Relaxed surfaces of Ge2Cr (I4/mcm)

Miller indices refer to the conventional cell with roughly a = 5.9 Å, c = 4.9 Å. A slab's termination, or an adsorbate's site, needn't be the most stable one. Unless it was free, the lattice is the bulk crystal's, which may come from another functional.

A (001) slab (8 Cr and 16 Ge atoms), relaxed in RPBE:
24
Lattice="6.0991 0 0 0 6.0991 0 0 0 24.0781" pbc="T T F"
Cr 0 0 7.495
Ge 1.613 1.59 8.162
Ge 4.509 1.613 8.162
Ge 1.59 4.486 8.162
Ge 4.486 4.509 8.162
Cr 3.05 3.05 9.489
Cr 0 0 9.632
Ge 3.993 0.903 10.819
Ge 0.903 2.106 10.819
Ge 5.196 3.993 10.819
Ge 2.106 5.196 10.819
Cr 3.05 3.05 11.885
Cr 0 0 12.193
Ge 2.147 0.943 13.259
Ge 5.156 2.147 13.259
Ge 0.943 3.952 13.259
Ge 3.952 5.156 13.259
Cr 3.05 3.05 14.446
Cr 0 0 14.589
Ge 4.64 1.436 15.917
Ge 1.436 1.459 15.917
Ge 4.663 4.64 15.917
Ge 1.459 4.663 15.917
Cr 3.05 3.05 16.583

A (001) slab with H added as an adsorbate (8 Cr, 16 Ge and 1 H atoms), relaxed in RPBE with the first 13 atoms held:
25
Lattice="6.0991 0 0 0 6.0991 0 0 0 24.0781" pbc="T T F"
Cr 0 0 6.245
Ge 1.613 1.59 6.912
Ge 4.509 1.613 6.912
Ge 1.59 4.486 6.912
Ge 4.486 4.509 6.912
Cr 3.05 3.05 8.239
Cr 0 0 8.382
Ge 3.993 0.903 9.569
Ge 0.903 2.106 9.569
Ge 5.196 3.993 9.569
Ge 2.106 5.196 9.569
Cr 3.05 3.05 10.635
Cr 0 0 10.943
Ge 2.154 0.946 12.005
Ge 5.172 2.161 11.972
Ge 0.953 3.955 12.013
Ge 3.937 5.162 11.963
Cr 3.09 3.046 13.184
Cr 6.095 6.097 13.364
Ge 4.466 1.338 14.539
Ge 1.407 1.501 14.642
Ge 1.463 4.636 14.642
Ge 4.558 4.675 14.582
Cr 3.073 3.032 15.405
H 4.623 2.889 16.014

A (001) slab with H added as an adsorbate (8 Cr, 16 Ge and 1 H atoms), relaxed in RPBE with the first 13 atoms held:
25
Lattice="6.0991 0 0 0 6.0991 0 0 0 24.0781" pbc="T T F"
Cr 0 0 6.245
Ge 1.613 1.59 6.912
Ge 4.509 1.613 6.912
Ge 1.59 4.486 6.912
Ge 4.486 4.509 6.912
Cr 3.05 3.05 8.239
Cr 0 0 8.382
Ge 3.993 0.903 9.569
Ge 0.903 2.106 9.569
Ge 5.196 3.993 9.569
Ge 2.106 5.196 9.569
Cr 3.05 3.05 10.635
Cr 0 0 10.943
Ge 2.129 0.937 12.014
Ge 5.162 2.129 12.014
Ge 0.937 3.97 12.014
Ge 3.97 5.162 12.014
Cr 3.05 3.05 13.05
Cr 0 0 13.352
Ge 4.621 1.449 14.708
Ge 1.449 1.478 14.708
Ge 1.478 4.65 14.708
Ge 4.65 4.621 14.708
Cr 3.05 3.05 15.384
H 3.05 3.05 17.037
